Relaxed structures from a DFT study of Pb on Si's site in Si3N4 (P63/m)

They can include metastable forms and reference structures, such as a clean host or a free molecule. Learned potentials proposed many of the starting structures, and made any amorphous part.

A periodic cell (N96PbSi71), relaxed in HSE06:
168
Lattice="0 -13.1593 0 11.3963 -6.5797 0 -3.7988 6.5797 11.6104" pbc="T T T"
N 8.613 -15.296 0.727
Si 5.39 -14.665 0.727
Si 10.03 -14.293 0.727
N 5.187 -12.937 0.728
N 9.165 -11.26 0.727
N 1.327 -11.208 0.733
Si -0.231 -10.465 0.738
Pb 7.278 -10.459 0.726
N 0.006 -8.761 0.73
N 4.859 -8.784 0.725
N 7.634 -8.457 0.724
Si 1.594 -8.094 0.722
Si 9.254 -7.989 0.73
Si 6.171 -7.616 0.723
N 1.417 -6.373 0.718
N 9.096 -6.281 0.734
N 5.191 -4.564 0.72
Si 3.598 -3.896 0.715
N 1.024 -2.178 0.728
N 3.8 -2.182 0.724
Si 2.417 -1.153 0.73
N 10.369 -17.516 2.202
Si 7.812 -15.802 2.182
N 6.223 -15.105 2.186
N 2.385 -13.365 2.181
N 10.024 -13.377 2.202
Si 5.068 -12.063 2.243
Si 9.868 -11.658 2.211
Si 2.163 -11.646 2.18
N 3.743 -10.971 2.175
Si 4.008 -9.266 2.18
N 2.434 -8.545 2.168
N 10.038 -8.532 2.176
N 6.117 -6.732 2.199
Si 1.405 -5.431 2.171
Si 8.985 -5.384 2.194
Si 6.006 -5.012 2.183
N 0.046 -4.382 2.217
N 2.805 -4.419 2.158
N 7.6 -4.357 2.181
Si 0.221 -2.67 2.184
N 6.436 -11.088 2.46
N 8.617 -15.32 3.639
Si 5.37 -14.707 3.65
Si 10.029 -14.316 3.647
N 1.355 -11.2 3.639
N 8.982 -11.187 3.644
Si -0.214 -10.474 3.649
N 4.807 -8.752 3.629
N 7.582 -8.789 3.618
Si 1.601 -8.101 3.625
Si 9.178 -8.102 3.619
Si 6.204 -7.728 3.621
N 1.421 -6.382 3.616
N 8.994 -6.373 3.621
N 5.182 -4.571 3.635
Si 3.584 -3.915 3.611
N 1.019 -2.166 3.635
N 3.782 -2.209 3.623
Si 2.42 -1.152 3.636
N 5.102 -13.007 3.688
Si 7.378 -10.513 3.735
N 0.012 -8.77 3.652
N 2.778 -4.423 5.046
Si 5.16 -12.026 5.115
Si 2.204 -11.643 5.082
N 3.795 -10.969 5.086
Si 4.01 -9.256 5.081
N 2.427 -8.559 5.076
N -1.404 -6.783 5.094
N 6.19 -6.783 5.073
Si 1.374 -5.435 5.064
Si 8.974 -5.433 5.08
Si -1.587 -5.06 5.099
Si 6.015 -5.056 5.072
N 0.002 -4.387 5.09
N 7.604 -4.387 5.076
Si 0.208 -2.672 5.079
Si 7.81 -2.672 5.087
N -1.381 -1.972 5.072
N 6.223 -1.977 5.095
N 2.382 -0.206 5.086
N -1.026 2.172 5.088
N 6.576 -11.021 5.165
N 8.611 -15.33 6.538
N 1.37 -11.19 6.529
Si -0.216 -10.492 6.535
N -0.006 -8.78 6.539
N 4.818 -8.752 6.528
N 7.594 -8.781 6.532
Si 1.585 -8.11 6.522
Si 9.185 -8.107 6.527
Si -1.381 -7.733 6.541
Si 6.22 -7.734 6.523
N 1.391 -6.391 6.504
N 9.001 -6.384 6.527
N 5.178 -4.609 6.516
Si 3.589 -3.92 6.48
N 1.015 -2.175 6.53
N 3.792 -2.204 6.524
Si 5.383 -1.531 6.546
Si 2.416 -1.156 6.532
N 5.189 -12.97 6.565
N 8.975 -11.186 6.551
Si 7.386 -10.496 6.581
N 2.779 -4.442 7.897
Si 5.171 -12.014 8.004
N 3.801 -10.966 7.983
N 6.57 -10.99 8.015
Si 4.012 -9.252 7.979
N 2.425 -8.556 7.972
N -1.417 -6.784 7.987
N 6.198 -6.784 7.97
Si 1.364 -5.446 7.952
Si -1.59 -5.063 7.996
Si 6.012 -5.061 7.967
N 0 -4.389 7.988
N 7.6 -4.388 7.97
Si 0.211 -2.677 7.978
Si 7.805 -2.672 7.988
N -1.372 -1.976 7.976
N 6.215 -1.975 8
N 2.387 -0.204 7.982
Si -2.423 1.146 7.976
Si 2.21 1.523 7.975
N -1.022 2.161 7.979
Si 3.58 -3.933 9.327
Si 7.386 -10.474 9.445
N -0.017 -8.789 9.435
N 7.612 -8.77 9.419
N 4.819 -8.74 9.426
Si 1.571 -8.128 9.415
Si -1.379 -7.732 9.434
Si 6.231 -7.737 9.418
N 1.304 -6.427 9.379
N -2.441 -4.618 9.439
N 5.183 -4.608 9.421
N 1.007 -2.172 9.43
N 3.782 -2.21 9.443
Si -2.197 -1.519 9.429
Si 2.404 -1.148 9.435
N -2.375 0.2 9.426
N 1.38 2.008 9.413
Si -0.217 2.665 9.424
N -2.78 4.413 9.432
Si 5.378 -1.524 9.453
N 5.191 0.205 9.46
N 2.637 -4.508 10.602
Si 1.27 -5.484 10.824
N 7.643 -4.383 10.843
Si 5.185 -11.964 10.885
N 3.8 -10.937 10.881
N 6.569 -10.936 10.886
Si 4.013 -9.222 10.883
N 2.424 -8.526 10.878
N -1.414 -6.785 10.89
N 6.226 -6.798 10.862
Si -1.634 -5.066 10.897
Si 6.07 -5.079 10.855
N -0.055 -4.391 10.896
Si 0.21 -2.686 10.879
Si 7.819 -2.671 10.883
N -1.365 -1.964 10.887
N 6.24 -1.953 10.895
N 2.317 -0.153 10.857
Si -2.393 1.149 10.874
Si 2.205 1.568 10.867
N -0.994 2.161 10.882

A periodic cell (N96PbSi71, charge -2), relaxed in HSE06:
168
Lattice="0 -13.1593 0 11.3963 -6.5797 0 -3.7988 6.5797 11.6104" pbc="T T T"
N 8.622 -15.33 0.732
Si 5.391 -14.678 0.723
Si 10.024 -14.303 0.716
N 5.207 -12.953 0.724
N 1.366 -11.199 0.724
N 8.953 -11.223 0.735
Si -0.215 -10.486 0.731
Si 7.383 -10.492 0.728
N 0.004 -8.776 0.743
N 7.597 -8.773 0.729
N 4.817 -8.741 0.738
Si 1.593 -8.094 0.728
Si 9.186 -8.102 0.72
Si 6.223 -7.729 0.733
N 1.405 -6.374 0.724
N 8.994 -6.377 0.732
N 5.17 -4.598 0.732
Si 3.579 -3.91 0.716
N 1.015 -2.174 0.719
N 3.802 -2.195 0.725
Si 2.418 -1.162 0.724
N 10.372 -17.568 2.179
Si 7.811 -15.832 2.182
N 6.228 -15.121 2.175
N 2.392 -13.361 2.171
N 9.997 -13.37 2.178
Si 5.176 -12.004 2.176
Si 2.206 -11.638 2.172
Si 9.798 -11.647 2.169
N 3.796 -10.962 2.17
N 6.572 -10.984 2.187
Si 4.013 -9.245 2.182
N 2.428 -8.545 2.184
N 10.023 -8.547 2.171
N 6.196 -6.782 2.181
Si 1.374 -5.424 2.17
Si 8.965 -5.429 2.185
Si 5.997 -5.058 2.19
N -0.007 -4.387 2.188
N 2.772 -4.403 2.164
N 7.591 -4.384 2.172
Si 0.209 -2.673 2.167
N 8.614 -15.335 3.632
Si 5.387 -14.681 3.63
Si 10.018 -14.321 3.625
N 5.193 -12.957 3.622
N 1.371 -11.178 3.617
N 8.965 -11.204 3.63
Si -0.222 -10.489 3.635
Si 7.388 -10.487 3.629
N 0.005 -8.777 3.631
N 7.601 -8.775 3.615
N 4.823 -8.747 3.629
Si 1.592 -8.097 3.634
Si 9.191 -8.096 3.626
Si 6.228 -7.721 3.642
N 1.411 -6.373 3.628
N 9.002 -6.374 3.631
N 5.153 -4.638 3.623
Si 3.581 -3.911 3.623
N 1.016 -2.163 3.613
N 3.798 -2.191 3.617
Si 2.419 -1.151 3.623
N 2.669 -4.304 5.037
Si 5.175 -12.008 5.074
Si 2.211 -11.62 5.066
N 3.803 -10.96 5.06
N 6.584 -11.008 5.073
Si 4.024 -9.247 5.082
N 2.438 -8.535 5.086
N -1.379 -6.793 5.069
N 6.218 -6.806 5.103
Si 1.36 -5.412 5.072
Si 8.95 -5.428 5.101
Si -1.594 -5.081 5.074
Si 5.964 -5.062 5.144
N -0.022 -4.387 5.086
N 7.572 -4.389 5.064
Si 0.222 -2.676 5.067
Si 7.801 -2.681 5.096
N -1.351 -1.971 5.059
N 6.22 -1.958 5.076
N 2.368 -0.182 5.062
N -1.027 2.172 5.081
N 4.992 -4.591 6.409
N 8.597 -15.289 6.52
N 5.206 -12.941 6.525
N 8.97 -11.264 6.532
N 1.396 -11.159 6.513
Si -0.212 -10.501 6.54
Si 7.41 -10.539 6.523
N 7.684 -8.861 6.46
N 0.002 -8.776 6.526
N 4.859 -8.787 6.525
Si 1.588 -8.104 6.538
Si 9.227 -8.099 6.522
Si 6.34 -7.811 6.534
Si -1.388 -7.746 6.526
N 1.43 -6.36 6.537
N 9.037 -6.395 6.522
Si 3.53 -3.794 6.475
N 1.007 -2.15 6.522
N 3.776 -2.104 6.515
Si 5.396 -1.513 6.54
Si 2.39 -1.104 6.527
Si 5.187 -12.013 7.983
N 3.808 -10.976 7.981
N 6.593 -11.001 7.984
Si 4.043 -9.276 7.984
N 2.423 -8.598 7.983
N 6.444 -7 7.984
N -1.366 -6.802 7.981
Pb 4.407 -6.135 7.983
Si 1.362 -5.384 7.981
Si -1.588 -5.096 7.981
N -0.024 -4.378 7.983
N 7.686 -4.353 7.983
N 2.667 -4.217 7.982
Si 0.222 -2.668 7.982
Si 7.792 -2.743 7.981
N -1.356 -1.978 7.983
N 6.231 -1.922 7.98
N 2.341 -0.167 7.981
Si -2.482 1.178 7.982
Si 2.202 1.553 7.982
N -0.943 2.102 7.981
Si 7.409 -10.539 9.444
N 0.002 -8.776 9.439
N 4.859 -8.788 9.443
Si 1.588 -8.104 9.428
Si 6.34 -7.811 9.433
Si -1.388 -7.746 9.435
N 1.429 -6.36 9.426
N -2.427 -4.684 9.431
N 1.008 -2.15 9.442
N 3.776 -2.104 9.445
Si -2.169 -1.519 9.442
Si 5.397 -1.513 9.421
Si 2.391 -1.103 9.436
N -2.359 0.185 9.442
N 5.207 0.218 9.439
N 1.396 2 9.449
Si -0.212 2.658 9.422
N -2.799 4.45 9.441
N 7.684 -8.861 9.508
Si 3.53 -3.794 9.488
N 4.992 -4.591 9.559
Si 5.965 -5.063 10.824
Si 5.174 -12.01 10.892
N 3.804 -10.96 10.899
N 6.584 -11.008 10.895
Si 4.024 -9.248 10.887
N 2.439 -8.534 10.881
N -1.381 -6.791 10.892
N 6.218 -6.807 10.865
Si 1.36 -5.412 10.89
Si -1.595 -5.079 10.888
N -0.023 -4.386 10.881
N 7.573 -4.389 10.902
N 2.669 -4.305 10.925
Si 0.222 -2.675 10.896
Si 7.8 -2.681 10.865
N -1.351 -1.971 10.906
N 6.22 -1.958 10.884
N 2.37 -0.182 10.901
Si -2.445 1.153 10.863
Si 2.211 1.539 10.898
N -1.027 2.174 10.879

A periodic cell (N96PbSi71), relaxed in DD-r2SCAN (24.8% exact exchange):
168
Lattice="0 -13.1054 0 11.3496 -6.5527 0 -3.7832 6.5527 11.5686" pbc="T T T"
N 8.575 -15.236 0.725
Si 5.366 -14.603 0.724
Si 9.987 -14.238 0.725
N 5.166 -12.882 0.725
N 1.324 -11.164 0.731
N 9.129 -11.218 0.725
Si -0.228 -10.424 0.736
Pb 7.25 -10.417 0.724
N 4.837 -8.751 0.722
N 0.006 -8.726 0.727
N 7.602 -8.423 0.722
Si 1.586 -8.059 0.72
Si 9.214 -7.955 0.728
Si 6.143 -7.587 0.72
N 1.411 -6.345 0.715
N 9.058 -6.254 0.732
N 5.171 -4.547 0.717
Si 3.585 -3.881 0.713
N 1.017 -2.172 0.726
N 3.784 -2.173 0.722
Si 2.404 -1.152 0.727
N 10.328 -17.444 2.194
Si 7.777 -15.737 2.174
N 6.194 -15.043 2.179
N 2.373 -13.314 2.173
N 9.983 -13.326 2.194
Si 5.049 -12.012 2.235
Si 2.155 -11.602 2.173
Si 9.828 -11.614 2.202
N 3.727 -10.927 2.167
Si 3.989 -9.229 2.173
N 2.421 -8.51 2.161
N 9.994 -8.498 2.168
N 6.091 -6.708 2.191
Si 1.401 -5.408 2.163
Si 8.949 -5.361 2.186
Si 5.981 -4.995 2.175
N 0.045 -4.366 2.209
N 2.795 -4.4 2.15
N 7.568 -4.34 2.173
Si 0.217 -2.661 2.176
N 6.411 -11.042 2.451
N 8.579 -15.259 3.626
Si 5.346 -14.644 3.636
Si 9.985 -14.26 3.634
N 1.351 -11.156 3.626
N 8.946 -11.143 3.631
Si -0.211 -10.433 3.636
N 7.55 -8.754 3.605
N 0.012 -8.735 3.639
N 4.785 -8.719 3.616
Si 1.593 -8.066 3.612
Si 9.139 -8.067 3.606
Si 6.176 -7.7 3.609
N 1.414 -6.354 3.603
N 8.957 -6.346 3.608
N 5.163 -4.555 3.622
Si 3.572 -3.9 3.598
N 1.012 -2.161 3.622
N 3.766 -2.201 3.61
Si 2.407 -1.151 3.623
N 5.081 -12.951 3.675
Si 7.35 -10.471 3.722
Si 1.37 -5.412 5.046
N 2.768 -4.404 5.028
Si 5.14 -11.975 5.097
Si 2.195 -11.6 5.064
N 6.551 -10.976 5.146
N 3.779 -10.926 5.068
Si 3.99 -9.219 5.063
N 2.414 -8.524 5.058
N -1.399 -6.759 5.076
N 6.164 -6.759 5.055
Si 8.939 -5.409 5.062
Si -1.58 -5.043 5.081
Si 5.991 -5.039 5.054
N 0.001 -4.371 5.071
N 7.572 -4.37 5.058
Si 0.204 -2.662 5.061
Si 7.775 -2.662 5.068
N -1.378 -1.964 5.054
N 6.194 -1.969 5.076
N 2.371 -0.209 5.068
N -1.02 2.164 5.069
N 8.573 -15.27 6.514
N 5.168 -12.916 6.541
N 1.366 -11.147 6.506
N 8.94 -11.143 6.528
Si -0.213 -10.45 6.511
N -0.007 -8.745 6.516
N 4.795 -8.719 6.505
N 7.563 -8.746 6.508
Si 1.577 -8.075 6.498
Si 9.146 -8.072 6.504
Si -1.378 -7.705 6.517
Si 6.192 -7.706 6.499
N 1.385 -6.363 6.481
N 8.964 -6.357 6.503
N 5.159 -4.592 6.492
Si 3.577 -3.905 6.457
N 1.008 -2.168 6.506
N 3.776 -2.196 6.501
Si 5.359 -1.523 6.523
Si 2.403 -1.155 6.509
Si 7.358 -10.455 6.557
N 2.412 -8.521 7.943
N 6.172 -6.76 7.941
Si 1.359 -5.423 7.924
Si 5.987 -5.044 7.939
N 2.769 -4.423 7.869
N 7.568 -4.371 7.941
Si 0.206 -2.667 7.95
N -1.369 -1.968 7.948
Si -2.412 1.143 7.947
Si 2.201 1.513 7.947
Si 5.151 -11.963 7.975
N 3.784 -10.922 7.955
N 6.545 -10.945 7.987
Si 3.992 -9.214 7.951
N -1.412 -6.76 7.959
Si -1.583 -5.046 7.967
N -0.001 -4.372 7.959
Si 7.77 -2.662 7.959
N 6.187 -1.967 7.971
N 2.376 -0.207 7.953
N -1.016 2.153 7.95
N 1.299 -6.399 9.345
Si 3.567 -3.918 9.294
Si 7.358 -10.433 9.411
N -0.018 -8.754 9.401
N 4.797 -8.707 9.392
N 7.58 -8.735 9.385
Si 1.563 -8.092 9.382
Si -1.377 -7.704 9.401
Si 6.204 -7.708 9.384
N -2.429 -4.601 9.405
N 5.163 -4.592 9.388
N 1.001 -2.166 9.397
N 3.766 -2.201 9.409
Si -2.189 -1.512 9.395
Si 5.355 -1.516 9.419
Si 2.392 -1.146 9.401
N -2.366 0.201 9.392
N 5.17 0.205 9.426
N 1.376 1.997 9.38
Si -0.214 2.653 9.39
N -2.772 4.391 9.398
N 2.628 -4.488 10.564
Si 5.165 -11.914 10.847
N 3.784 -10.893 10.842
N 6.544 -10.891 10.847
Si 3.993 -9.185 10.844
N 2.411 -8.491 10.839
N 6.201 -6.774 10.823
Si 1.267 -5.459 10.784
Si 6.045 -5.062 10.816
N 7.611 -4.366 10.804
Si 0.206 -2.676 10.84
Si 7.783 -2.661 10.844
N -1.361 -1.956 10.848
N 2.307 -0.155 10.818
Si -2.382 1.145 10.835
Si 2.197 1.558 10.828
N -0.989 2.153 10.843
N -1.41 -6.761 10.851
Si -1.627 -5.049 10.857
N -0.055 -4.374 10.857
N 6.211 -1.946 10.856

A periodic cell (N96PbSi71, charge -2), relaxed in DD-r2SCAN (24.8% exact exchange):
168
Lattice="0 -13.1054 0 11.3496 -6.5527 0 -3.7832 6.5527 11.5686" pbc="T T T"
N 8.585 -15.269 0.729
Si 5.369 -14.615 0.721
Si 9.982 -14.247 0.714
N 5.186 -12.897 0.721
N 1.363 -11.154 0.722
N 8.919 -11.177 0.732
Si -0.211 -10.444 0.729
Si 7.356 -10.449 0.726
N 0.004 -8.74 0.741
N 4.796 -8.708 0.736
N 7.566 -8.737 0.727
Si 1.586 -8.059 0.727
Si 9.147 -8.066 0.718
Si 6.195 -7.699 0.731
N 1.4 -6.345 0.723
N 8.957 -6.348 0.73
N 5.152 -4.58 0.731
Si 3.568 -3.894 0.715
N 1.009 -2.166 0.717
N 3.787 -2.186 0.723
Si 2.407 -1.159 0.722
N 10.332 -17.495 2.172
Si 7.777 -15.766 2.175
N 6.201 -15.058 2.168
N 2.382 -13.309 2.164
N 9.956 -13.317 2.171
Si 5.157 -11.952 2.169
Si 2.199 -11.593 2.165
Si 9.759 -11.601 2.161
N 3.781 -10.917 2.163
N 6.548 -10.938 2.179
Si 3.995 -9.207 2.175
N 2.417 -8.509 2.178
N 9.98 -8.511 2.164
N 6.171 -6.757 2.174
Si 1.371 -5.4 2.163
Si 8.931 -5.404 2.178
Si 5.974 -5.04 2.184
N -0.006 -4.369 2.181
N 2.763 -4.383 2.158
N 7.561 -4.366 2.166
Si 0.206 -2.662 2.16
N 8.577 -15.273 3.619
Si 5.364 -14.618 3.617
Si 9.976 -14.264 3.613
N 5.172 -12.901 3.61
N 8.931 -11.159 3.617
N 1.368 -11.133 3.605
Si -0.218 -10.446 3.622
Si 7.361 -10.445 3.616
N 0.005 -8.741 3.619
N 4.802 -8.713 3.617
N 7.57 -8.739 3.604
Si 1.585 -8.061 3.622
Si 9.153 -8.06 3.613
Si 6.2 -7.692 3.63
N 1.405 -6.344 3.616
N 8.966 -6.346 3.619
N 5.135 -4.619 3.612
Si 3.57 -3.896 3.611
N 1.01 -2.156 3.601
N 3.782 -2.182 3.605
Si 2.408 -1.148 3.61
Si 2.203 -11.575 5.049
N 3.788 -10.915 5.043
N 7.543 -4.371 5.047
N 2.663 -4.287 5.021
Si 0.218 -2.664 5.049
N -1.348 -1.962 5.042
N 2.358 -0.184 5.045
Si 5.156 -11.957 5.057
N 6.56 -10.962 5.055
Si 4.006 -9.209 5.066
N 2.427 -8.499 5.069
N -1.374 -6.768 5.052
N 6.192 -6.781 5.086
Si 1.357 -5.388 5.055
Si 8.916 -5.404 5.083
Si -1.586 -5.062 5.056
Si 5.943 -5.043 5.128
N -0.021 -4.369 5.068
Si 7.767 -2.669 5.078
N 6.193 -1.948 5.058
N -1.019 2.164 5.064
N 7.654 -8.826 6.438
N 4.975 -4.57 6.388
N 8.56 -15.228 6.498
N 5.185 -12.886 6.502
N 8.936 -11.219 6.509
N 1.392 -11.115 6.491
Si -0.209 -10.458 6.517
Si 7.383 -10.497 6.5
N 4.839 -8.755 6.503
N 0.002 -8.741 6.504
Si 1.581 -8.068 6.516
Si 9.189 -8.064 6.5
Si 6.314 -7.782 6.511
Si -1.384 -7.716 6.504
N 9 -6.367 6.499
N 1.422 -6.332 6.515
Si 3.518 -3.777 6.454
N 1.001 -2.142 6.499
N 3.76 -2.094 6.492
Si 5.373 -1.504 6.516
Si 2.378 -1.101 6.505
Si 5.168 -11.962 7.955
N 6.569 -10.955 7.955
N 3.793 -10.933 7.953
Si 4.023 -9.239 7.956
N 2.411 -8.563 7.955
N 6.417 -6.977 7.956
N -1.361 -6.776 7.953
Pb 4.398 -6.104 7.955
Si 1.357 -5.359 7.953
Si -1.581 -5.078 7.953
N -0.024 -4.359 7.955
N 7.656 -4.335 7.955
N 2.659 -4.199 7.954
Si 0.218 -2.656 7.954
Si 7.756 -2.731 7.953
N -1.353 -1.968 7.955
N 6.202 -1.914 7.952
N 2.331 -0.169 7.954
Si -2.471 1.173 7.955
Si 2.194 1.544 7.954
N -0.938 2.095 7.953
Si 7.382 -10.497 9.411
N 4.839 -8.755 9.41
N 0.002 -8.741 9.405
Si 1.581 -8.068 9.395
Si 6.314 -7.782 9.401
Si -1.384 -7.716 9.402
N 1.421 -6.332 9.392
N -2.415 -4.665 9.398
N 1.001 -2.142 9.409
N 3.76 -2.095 9.412
Si -2.161 -1.511 9.41
Si 5.373 -1.504 9.389
Si 2.379 -1.1 9.404
N -2.35 0.186 9.41
N 5.186 0.22 9.406
N 1.392 1.99 9.416
Si -0.209 2.647 9.389
N -2.79 4.43 9.408
N 7.653 -8.826 9.474
N 4.975 -4.57 9.524
Si 3.519 -3.777 9.454
Si 4.006 -9.21 10.848
N 2.428 -8.498 10.842
N 6.192 -6.782 10.826
Si -1.587 -5.061 10.849
Si 5.944 -5.044 10.784
N -0.022 -4.368 10.843
Si 7.766 -2.67 10.827
N 6.192 -1.949 10.846
Si -2.432 1.15 10.826
N -1.02 2.166 10.842
Si 5.155 -11.958 10.853
N 6.56 -10.962 10.857
N 3.788 -10.915 10.861
N -1.376 -6.766 10.854
Si 1.357 -5.388 10.85
N 7.543 -4.371 10.864
N 2.663 -4.289 10.886
Si 0.218 -2.663 10.858
N -1.348 -1.962 10.868
N 2.36 -0.184 10.863
Si 2.203 1.53 10.86

A periodic cell (N96PbSi71), relaxed in r2SCAN:
168
Lattice="0 -13.173 0 11.4081 -6.5865 0 -3.8027 6.5865 11.6245" pbc="T T T"
N 8.619 -15.313 0.728
Si 5.394 -14.679 0.728
Si 10.038 -14.31 0.728
N 5.191 -12.95 0.729
N 9.181 -11.271 0.728
N 1.329 -11.222 0.734
Si -0.229 -10.477 0.739
Pb 7.282 -10.467 0.727
N 0.005 -8.77 0.731
N 4.863 -8.797 0.726
N 7.643 -8.454 0.725
Si 1.595 -8.101 0.723
Si 9.265 -7.994 0.731
Si 6.173 -7.623 0.724
N 1.418 -6.378 0.719
N 9.108 -6.285 0.736
N 5.198 -4.57 0.72
Si 3.604 -3.901 0.716
N 1.023 -2.184 0.729
N 3.803 -2.185 0.725
Si 2.417 -1.158 0.731
N 10.381 -17.533 2.205
Si 7.817 -15.818 2.185
N 6.227 -15.12 2.19
N 2.385 -13.382 2.184
N 10.034 -13.394 2.205
Si 5.073 -12.076 2.247
Si 2.164 -11.662 2.183
Si 9.879 -11.673 2.214
N 3.746 -10.984 2.178
Si 4.009 -9.277 2.183
N 2.434 -8.553 2.171
N 10.048 -8.54 2.179
N 6.118 -6.741 2.202
Si 1.409 -5.436 2.173
Si 8.996 -5.388 2.197
Si 6.012 -5.02 2.185
N 0.046 -4.389 2.221
N 2.81 -4.425 2.16
N 7.607 -4.362 2.183
Si 0.219 -2.675 2.187
N 6.443 -11.108 2.472
N 8.623 -15.337 3.644
N 1.357 -11.214 3.643
N 8.994 -11.2 3.65
N 4.809 -8.764 3.633
N 7.589 -8.8 3.621
Si 1.601 -8.108 3.63
Si 9.186 -8.109 3.623
Si 6.207 -7.739 3.626
N 1.422 -6.388 3.621
N 9.003 -6.379 3.626
N 5.189 -4.577 3.64
Si 3.59 -3.92 3.616
N 1.017 -2.172 3.64
N 3.785 -2.213 3.628
Si 2.419 -1.157 3.641
Si 5.374 -14.72 3.655
Si 10.037 -14.333 3.652
N 5.105 -13.02 3.695
Si -0.212 -10.486 3.653
Si 7.389 -10.526 3.741
N 0.012 -8.779 3.656
Si 5.167 -12.037 5.122
Si 2.206 -11.66 5.088
N 3.799 -10.982 5.092
Si 4.011 -9.267 5.087
N 2.427 -8.568 5.082
N -1.406 -6.793 5.101
N 6.195 -6.794 5.079
Si 1.377 -5.44 5.07
Si 8.985 -5.437 5.086
Si -1.588 -5.069 5.106
Si 6.022 -5.065 5.078
N 0.002 -4.393 5.097
N 2.782 -4.428 5.052
N 7.611 -4.392 5.082
Si 0.205 -2.676 5.085
Si 7.815 -2.675 5.093
N -1.384 -1.974 5.079
N 6.227 -1.978 5.101
N 2.382 -0.21 5.092
N -1.025 2.174 5.094
N 6.585 -11.034 5.173
N 8.617 -15.347 6.546
N 1.373 -11.204 6.537
Si -0.214 -10.505 6.543
N -0.007 -8.79 6.547
N 4.82 -8.763 6.536
N 7.602 -8.791 6.54
Si 1.585 -8.117 6.529
Si 9.193 -8.114 6.535
Si -1.386 -7.745 6.549
Si 6.224 -7.746 6.53
N 1.393 -6.397 6.512
N 9.011 -6.39 6.535
N 5.185 -4.616 6.523
Si 3.595 -3.926 6.487
N 1.013 -2.179 6.538
N 3.796 -2.207 6.532
Si 2.416 -1.161 6.54
N 5.194 -12.983 6.573
N 8.986 -11.2 6.56
Si 7.396 -10.509 6.59
Si 5.387 -1.53 6.555
N 2.784 -4.448 7.906
Si 5.178 -12.025 8.015
N 3.804 -10.979 7.993
N 6.578 -11.002 8.026
Si 4.013 -9.262 7.989
N 2.425 -8.565 7.982
N -1.42 -6.795 7.997
N 6.204 -6.794 7.979
Si 1.366 -5.451 7.961
Si -1.591 -5.072 8.006
Si 6.019 -5.07 7.976
N 0 -4.395 7.998
N 7.608 -4.394 7.979
Si 0.208 -2.68 7.988
Si 7.81 -2.676 7.997
N -1.375 -1.978 7.986
N 6.22 -1.977 8.01
N 2.387 -0.208 7.992
Si -2.423 1.148 7.985
Si 2.212 1.521 7.985
N -1.021 2.163 7.989
Si 3.587 -3.94 9.337
N -0.018 -8.8 9.447
N 4.821 -8.751 9.437
N 7.619 -8.78 9.431
Si 1.571 -8.135 9.426
Si -1.384 -7.744 9.446
Si 6.235 -7.748 9.429
N 1.303 -6.434 9.389
N 5.191 -4.614 9.432
N 1.006 -2.177 9.442
Si -2.2 -1.519 9.44
Si 2.404 -1.152 9.446
N -2.377 0.201 9.437
N 1.383 2.008 9.425
Si -0.215 2.666 9.435
N -2.785 4.414 9.443
Si 7.396 -10.486 9.456
N -2.443 -4.625 9.451
N 3.785 -2.213 9.455
Si 5.382 -1.524 9.465
N 5.196 0.206 9.472
N 2.64 -4.521 10.606
Si 1.271 -5.49 10.836
Si 5.192 -11.975 10.899
N 3.804 -10.949 10.894
N 6.577 -10.947 10.9
Si 4.014 -9.231 10.896
N 2.424 -8.534 10.891
N -1.418 -6.796 10.903
N 6.232 -6.808 10.875
Si -1.637 -5.075 10.91
Si 6.076 -5.087 10.868
N -0.056 -4.398 10.91
N 7.651 -4.389 10.856
Si 0.206 -2.69 10.892
Si 7.824 -2.675 10.896
N -1.368 -1.966 10.9
N 6.245 -1.955 10.909
N 2.315 -0.155 10.87
Si -2.394 1.151 10.888
Si 2.208 1.567 10.88
N -0.993 2.163 10.895
